Relaxed structures from a DFT study of these cases:
- an O vacancy with added F near the interface of amorphous HfO2 on amorphous InGaZnO4
- an O vacancy near the interface of amorphous HfO2 on amorphous InGaZnO4

They can include metastable forms and reference structures, such as a clean host or a free molecule. Learned potentials proposed many of the starting structures, and made any amorphous part.

A periodic cell (FGa20Hf40In20O159Zn20, charge +1), relaxed in HSE06:
260
Lattice="11 0 0 0 11 0 0 0 26.3517" pbc="T T T"
O 7.976 1.093 0.039
O 6.077 8.446 0.116
In 1.71 9.325 0.293
O 5.176 0.155 0.541
O 4.364 5.811 0.454
Ga 0.796 4.323 0.736
O 3.446 8.318 0.698
O 10.341 5.595 0.871
In 9.647 2.059 0.98
Zn 5.203 2.087 1.091
O 0.17 7.97 1.137
O 7.688 9.818 1.488
O 7.177 5.409 1.646
Zn 6.952 7.463 1.593
In 4.851 9.595 1.85
In 9.697 9.527 1.911
O 0.731 10.297 1.887
Zn 7.269 0.621 2.04
In 1.886 1.035 1.967
O 0.695 2.81 1.988
O 1.812 5.363 1.976
Ga 8.975 5.503 2.233
O 3.615 2.166 2.271
In 3.618 6.633 2.253
O 8.755 7.449 2.316
O 6.615 2.422 2.424
Ga 0.634 6.768 2.476
O 9.258 0.837 2.693
O 9.219 3.667 2.668
O 5.357 7.768 2.786
Zn 2.938 3.81 2.925
Zn 6.201 4.238 2.933
O 3.201 10.44 2.859
O 1.968 7.831 3.114
O 5.862 10.853 3.402
O 4.494 4.918 3.464
O 10.443 5.933 3.632
Ga 1.618 9.618 3.601
Zn 4.237 0.925 3.752
In 0.083 3.857 3.813
Zn 8.132 2.459 3.889
O 10.302 9.282 3.953
O 1.211 0.614 4.118
O 7.637 5.997 4.528
In 9.099 7.596 4.532
In 10.183 0.372 4.622
O 1.972 4.054 4.594
In 5.784 7.219 4.761
O 3.672 6.872 4.938
Ga 6.839 10.397 4.864
O 7.283 8.666 4.988
O 6.747 3.304 5.053
O 8.163 0.695 5.249
O 10.202 2.641 5.209
O 3.726 1.71 5.422
O 2.048 9.438 5.444
In 3.618 4.878 5.557
Ga 7.236 4.841 5.908
In 2.008 0.627 6.109
Zn 5.41 2.183 6.091
Ga 2.998 8.039 6.144
O 5.965 0.101 6.338
O 5.619 5.654 6.311
O 9.905 7.499 6.468
O 10.951 10.74 6.5
O 4.744 8.498 6.725
Zn 0.375 8.788 6.771
Ga 10.624 3.053 6.958
Ga 7.714 0.993 7.105
O 0.053 4.766 7.442
O 8.307 4.912 7.407
O 1.811 7.427 7.381
Ga 4.863 10.167 7.487
O 0.988 1.925 7.606
O 3.284 4.529 7.566
Ga 9.747 6.096 7.595
O 6.452 2.265 7.717
Zn 5.535 6.994 7.741
O 3.119 10.718 7.711
O 9.175 2.18 7.772
Zn 1.726 5.615 8.098
O 8.429 10.6 8.071
In 10.374 0.38 8.418
O 7.166 7.313 8.701
O 0.582 9.536 8.832
In 7.787 3.475 8.93
O 5.724 10.436 9.06
Zn 2.009 2.279 9.173
Ga 4.186 4.558 9.26
O 4.487 6.458 9.267
O 10.221 6.675 9.335
In 7.532 9.221 9.284
Ga 2.352 10.016 9.267
Zn 5.474 1.421 9.475
O 3.912 2.719 9.572
O 6.088 4.508 10.012
O 3.61 8.928 10.027
O 2.382 5.419 10.112
Ga 10.875 8.337 10.059
O 2.14 0.494 10.282
O 7.164 1.977 10.279
O 10.099 0.91 10.363
In 6.301 6.625 10.547
Ga 3.135 7.158 10.548
O 8.972 3.985 10.631
O 9.254 9.028 10.594
Ga 9.585 5.71 10.788
O 1.332 2.792 10.947
O 1.367 7.912 11.058
O 6.445 8.782 11.093
Ga 4.893 9.875 11.108
O 4.992 0.703 11.315
In 8.355 0.726 11.355
Zn 0.636 0.621 11.545
In 3.346 1.884 11.6
Ga 1.669 4.446 11.627
O 8.142 6.465 11.621
Zn 6.795 3.394 11.685
O 10.966 5.251 11.911
O 4.528 6.758 11.882
O 3.428 3.951 12.204
In 9.866 3.283 12.5
In 8.562 8.475 12.532
O 0.272 9.954 12.554
O 4.232 9.463 12.806
O 7.937 2.21 12.878
Ga 4.442 5.252 12.89
Ga 1.043 8.342 12.942
O 7.988 10.521 12.941
O 10.725 1.54 13.118
O 6.177 4.552 13.162
O 2.556 1.074 13.334
O 2.003 6.729 13.413
O 10.368 7.524 13.372
Zn 5.54 8.324 13.488
O 1.046 3.925 13.615
Zn 7.717 5.835 13.698
O 7.229 7.664 13.863
Zn 10.264 10.724 13.938
O 9.295 4.666 13.993
Hf 0.206 5.779 14.126
Zn 3.256 10.403 14.137
Hf 7.326 0.953 14.534
Hf 1.309 2.121 14.499
O 4.264 5.508 14.731
O 1.878 8.892 14.739
O 5.533 2.179 14.835
Hf 3.024 7.186 15.22
Hf 5.633 4.14 15.329
O 4.759 8.249 15.343
O 8.873 10.835 15.307
O 0.585 0.321 15.518
O 10.708 2.708 15.704
O 6.049 10.836 15.727
O 8.178 2.313 15.757
O 1.652 5.775 15.751
O 2.679 2.606 15.924
O 7.223 5.212 15.861
O 10.193 5.966 15.934
Hf 9.236 4.16 16.125
O 3.295 10.839 16.054
Hf 9.838 1.085 16.529
Hf 4.568 1.32 16.494
Hf 1.396 9.79 16.7
O 7.69 8.057 16.849
Hf 5.941 9.02 16.766
O 5.051 3.596 17.1
O 2.543 7.866 17.138
O 10.926 8.246 17.097
Hf 0.643 6.353 17.41
O 0.082 4.22 17.534
Hf 1.967 3.335 17.676
Hf 7.138 6.227 17.807
O 5.36 7.271 17.816
O 10.545 10.604 17.795
O 8.553 4.628 17.924
O 5.881 1.26 18.061
Hf 9.208 8.812 18.097
O 9.4 1.964 18.29
O 3.496 2.06 18.351
O 2.323 10.219 18.385
O 2.228 5.183 18.508
O 8.029 10.403 18.49
O 5.191 9.708 18.563
O 1.08 2.03 18.848
Hf 3.573 8.338 18.962
Hf 5.296 2.971 19.125
F 6.133 4.959 19.107
O 8.333 7.18 19.115
Hf 10.05 3.737 19.26
O 10.727 6.033 19.301
Hf 9.783 0.415 19.65
O 1.595 7.849 19.629
Hf 6.387 0.1 19.745
Hf 2.624 0.734 19.74
O 10.031 9.074 19.947
O 6.943 2.433 20.17
O 3.846 6.802 20.271
O 4.665 1.2 20.416
Hf 1.606 5.888 20.356
O 8.746 4.687 20.468
O 0.656 0.13 20.634
O 3.207 9.755 20.611
O 9.861 2.175 20.73
O 0.596 4.088 20.72
O 4.426 3.825 20.792
O 8.182 0.099 20.895
Hf 9.353 6.567 20.866
Hf 0.797 9.105 21.059
O 2.405 1.982 21.426
O 6.041 9.819 21.443
Hf 7.588 3.552 21.703
O 0.198 7.045 21.718
Hf 4.51 5.65 21.846
O 8.033 7.766 21.82
Hf 0.51 2.319 21.859
O 6.503 5.252 22.109
O 2.423 5.77 22.189
Hf 4.219 2.311 22.358
Hf 4.213 9.345 22.373
Hf 7.993 9.703 22.355
O 2.132 8.679 22.611
O 10.146 9.516 22.572
O 8.929 5.537 22.799
O 4.141 0.265 22.915
O 6.248 2.455 22.914
O 5.012 7.427 22.927
O 8.84 2.821 23.147
O 4.139 4.216 23.296
O 0.645 0.825 23.452
Hf 7.262 6.703 23.493
Hf 1.503 6.985 23.502
O 0.465 3.402 23.551
O 8.557 0.071 23.979
O 7.225 8.743 24.052
Hf 9.703 4.388 24.3
O 3.266 2.082 24.351
Hf 10.464 10.402 24.367
Hf 7.482 1.915 24.49
O 6.164 0.341 24.641
O 0.067 6.022 24.593
O 4 9.319 24.559
O 2.956 6.4 24.731
O 5.856 5.921 24.828
O 0.641 8.63 24.92
Hf 4.163 0.292 24.993
Hf 1.211 2.045 25.012
O 8.484 6.392 25.175
Hf 3.923 4.407 25.275
O 8.12 3.668 25.377
Hf 4.579 7.471 25.376
O 9.311 9.231 25.842
Hf 7.332 10.008 25.767
O 10.84 0.753 25.921
O 5.426 3.215 25.911
O 10.664 3.297 25.934
Hf 10.129 7.267 25.863
O 2.194 3.705 26.035
O 2.397 0.374 26.183
Zn 6.776 4.796 26.201

A periodic cell (Ga20Hf40In20O160Zn20), relaxed in r2SCAN:
260
Lattice="11 0 0 0 11 0 0 0 26.3517" pbc="T T T"
O 7.916 1.013 0.056
O 6.094 8.364 0.096
In 1.757 9.278 0.252
O 4.428 5.683 0.441
O 5.21 0.066 0.47
Ga 0.901 4.318 0.72
O 3.479 8.24 0.676
In 9.567 2.137 0.892
O 10.395 5.567 0.884
Zn 5.265 2.004 1.006
O 0.233 7.936 1.124
O 7.646 9.756 1.528
Zn 7.006 7.478 1.598
O 7.209 5.403 1.688
In 4.873 9.551 1.827
O 0.771 10.274 1.85
In 1.907 1.026 1.906
In 9.72 9.551 1.856
O 0.781 2.83 1.991
O 1.87 5.356 1.982
Zn 7.297 0.582 2.058
O 3.682 2.141 2.196
Ga 9.021 5.493 2.238
In 3.669 6.583 2.21
O 8.813 7.439 2.3
O 6.65 2.408 2.364
Ga 0.681 6.756 2.483
O 9.289 0.824 2.629
O 9.246 3.641 2.647
O 5.391 7.734 2.785
O 3.225 10.431 2.832
Zn 2.973 3.754 2.913
Zn 6.206 4.202 2.908
O 2.011 7.819 3.132
O 5.868 10.852 3.393
O 4.52 4.88 3.469
O 10.48 5.917 3.642
Ga 1.634 9.609 3.578
Zn 4.251 0.923 3.714
In 0.123 3.833 3.793
Zn 8.15 2.452 3.858
O 10.351 9.289 3.924
O 1.237 0.627 4.084
O 7.677 6.002 4.535
In 9.14 7.606 4.514
In 10.201 0.381 4.582
O 2.01 4.008 4.591
In 5.81 7.209 4.768
Ga 6.851 10.397 4.851
O 6.769 3.298 5.019
O 3.696 6.843 4.954
O 7.314 8.671 4.989
O 8.172 0.711 5.216
O 10.205 2.64 5.198
O 3.743 1.739 5.377
O 2.077 9.45 5.435
In 3.656 4.833 5.559
Ga 7.267 4.828 5.894
In 2.022 0.647 6.083
Zn 5.42 2.193 6.06
Ga 3.013 8.032 6.131
O 5.973 0.116 6.324
O 5.646 5.624 6.329
O 9.93 7.533 6.467
O 10.967 10.755 6.477
O 4.765 8.505 6.719
Zn 0.401 8.813 6.767
Ga 10.63 3.077 6.943
Ga 7.719 1.015 7.081
O 0.069 4.79 7.429
O 8.332 4.924 7.398
O 1.827 7.451 7.393
Ga 4.871 10.18 7.479
O 0.997 1.947 7.598
O 3.275 4.52 7.578
Ga 9.76 6.125 7.589
O 6.448 2.293 7.692
Zn 5.555 6.991 7.732
O 3.132 10.757 7.707
O 9.177 2.198 7.754
O 8.437 10.61 8.034
Zn 1.734 5.636 8.095
In 10.384 0.402 8.404
O 7.185 7.315 8.693
O 0.588 9.557 8.82
In 7.788 3.498 8.922
O 5.728 10.47 9.055
Zn 1.998 2.314 9.174
Ga 4.184 4.573 9.263
O 4.484 6.482 9.252
O 10.237 6.706 9.328
In 7.533 9.243 9.272
Ga 2.358 10.045 9.26
Zn 5.462 1.444 9.464
O 3.906 2.729 9.583
O 6.077 4.52 10.014
O 3.62 8.952 10.012
O 2.373 5.44 10.105
Ga 10.876 8.371 10.066
O 2.128 0.516 10.286
O 7.156 1.993 10.262
O 10.1 0.941 10.352
Ga 3.123 7.185 10.536
O 8.981 4.011 10.61
In 6.294 6.644 10.554
O 9.25 9.064 10.591
Ga 9.583 5.74 10.779
O 1.311 2.82 10.941
O 1.368 7.942 11.068
O 6.439 8.803 11.089
Ga 4.89 9.9 11.116
O 4.999 0.731 11.322
In 8.35 0.732 11.35
Zn 0.625 0.632 11.553
In 3.332 1.903 11.618
Ga 1.647 4.476 11.631
O 8.142 6.492 11.621
Zn 6.758 3.396 11.683
O 10.957 5.295 11.915
O 4.508 6.796 11.877
O 3.404 3.98 12.213
In 9.846 3.304 12.501
In 8.553 8.493 12.544
O 0.223 9.959 12.542
O 4.209 9.495 12.809
O 7.901 2.231 12.87
Ga 4.417 5.291 12.892
O 7.941 10.532 12.939
Ga 1.03 8.361 12.962
O 10.681 1.533 13.104
O 6.155 4.58 13.14
O 2.513 1.078 13.339
O 1.984 6.728 13.424
O 10.352 7.54 13.4
Zn 5.51 8.347 13.5
O 0.995 3.922 13.612
Zn 7.685 5.852 13.715
O 7.194 7.674 13.866
Zn 10.218 10.727 13.936
O 9.254 4.696 13.993
Hf 0.187 5.786 14.148
Zn 3.249 10.422 14.168
Hf 7.274 0.971 14.533
Hf 1.262 2.121 14.52
O 4.246 5.54 14.731
O 1.854 8.911 14.727
O 5.484 2.19 14.817
Hf 3.001 7.205 15.241
Hf 5.602 4.153 15.32
O 4.725 8.278 15.335
O 8.827 10.842 15.299
O 0.536 0.328 15.51
O 10.635 2.724 15.693
O 6.01 10.857 15.733
O 8.114 2.328 15.763
O 1.642 5.759 15.771
O 2.609 2.619 15.934
O 7.177 5.207 15.897
O 10.18 5.972 15.953
Hf 9.181 4.193 16.136
O 3.255 10.857 16.074
Hf 9.785 1.092 16.529
Hf 4.548 1.343 16.519
Hf 1.343 9.798 16.715
Hf 5.903 9.039 16.787
O 7.62 8.088 16.882
O 4.938 3.628 17.061
O 2.467 7.872 17.136
O 10.874 8.247 17.111
Hf 0.651 6.389 17.428
O 0.086 4.231 17.558
Hf 1.97 3.358 17.707
O 10.512 10.61 17.791
O 5.21 7.365 17.855
O 5.894 1.349 18.045
O 8.515 4.607 17.951
Hf 6.984 6.136 17.971
Hf 9.137 8.778 18.111
O 9.353 1.961 18.3
O 3.473 2.064 18.355
O 2.258 10.229 18.394
O 8.019 10.415 18.521
O 2.244 5.207 18.597
O 5.148 9.837 18.561
O 1.036 2.065 18.872
Hf 3.609 8.421 18.992
Hf 5.297 3.101 19.117
Hf 9.997 3.724 19.25
O 6.007 5.013 19.225
O 8.247 7.172 19.154
O 10.663 6.042 19.291
Hf 9.742 0.403 19.65
O 1.693 7.762 19.695
Hf 6.367 0.187 19.761
Hf 2.602 0.758 19.754
O 10.046 8.992 19.948
O 6.913 2.389 20.169
O 4.63 1.21 20.431
Hf 1.445 5.788 20.4
O 8.739 4.692 20.501
O 4.287 7.433 20.614
O 3.083 9.844 20.628
O 0.583 0.141 20.655
O 9.754 2.18 20.765
O 4.292 3.817 20.777
O 0.51 4.041 20.763
O 8.178 0.101 20.92
Hf 9.307 6.592 20.89
Hf 0.83 9.093 21.049
O 2.35 1.978 21.433
O 6.04 9.841 21.456
Hf 7.617 3.479 21.688
Hf 4.638 5.665 21.689
O 0.181 7.003 21.743
O 7.981 7.764 21.837
Hf 0.449 2.229 21.867
O 6.556 5.189 22.138
O 2.549 5.881 22.06
Hf 4.197 2.287 22.324
Hf 4.228 9.194 22.27
Hf 7.968 9.711 22.384
O 2.121 8.65 22.616
O 10.129 9.504 22.579
O 8.976 5.564 22.847
O 4.079 0.177 22.851
O 6.221 2.41 22.882
O 5.109 7.333 23.094
O 4.182 4.251 23.235
O 8.763 2.843 23.251
O 0.648 0.785 23.456
O 0.452 3.366 23.532
Hf 7.284 6.668 23.527
Hf 1.545 6.948 23.495
O 8.551 0.065 24.009
O 7.296 8.7 24.099
O 3.314 2.078 24.311
Hf 9.727 4.369 24.342
Hf 10.441 10.389 24.376
O 4.007 9.224 24.516
O 6.157 0.271 24.569
Hf 7.359 1.95 24.567
O 0.105 5.989 24.606
O 2.973 6.317 24.728
Hf 4.159 0.203 24.886
O 5.924 5.777 24.855
O 0.641 8.591 24.898
Hf 1.241 2.027 25.005
Hf 4.041 4.305 25.208
O 8.504 6.308 25.245
Hf 4.623 7.377 25.32
O 8.275 3.561 25.609
O 5.605 3.035 25.742
Hf 7.306 9.982 25.778
O 10.827 0.777 25.924
O 10.781 3.311 25.927
Hf 10.163 7.236 25.878
O 9.329 9.22 25.908
O 2.296 3.654 26.026
O 2.409 0.343 26.117
Zn 6.9 4.802 26.235
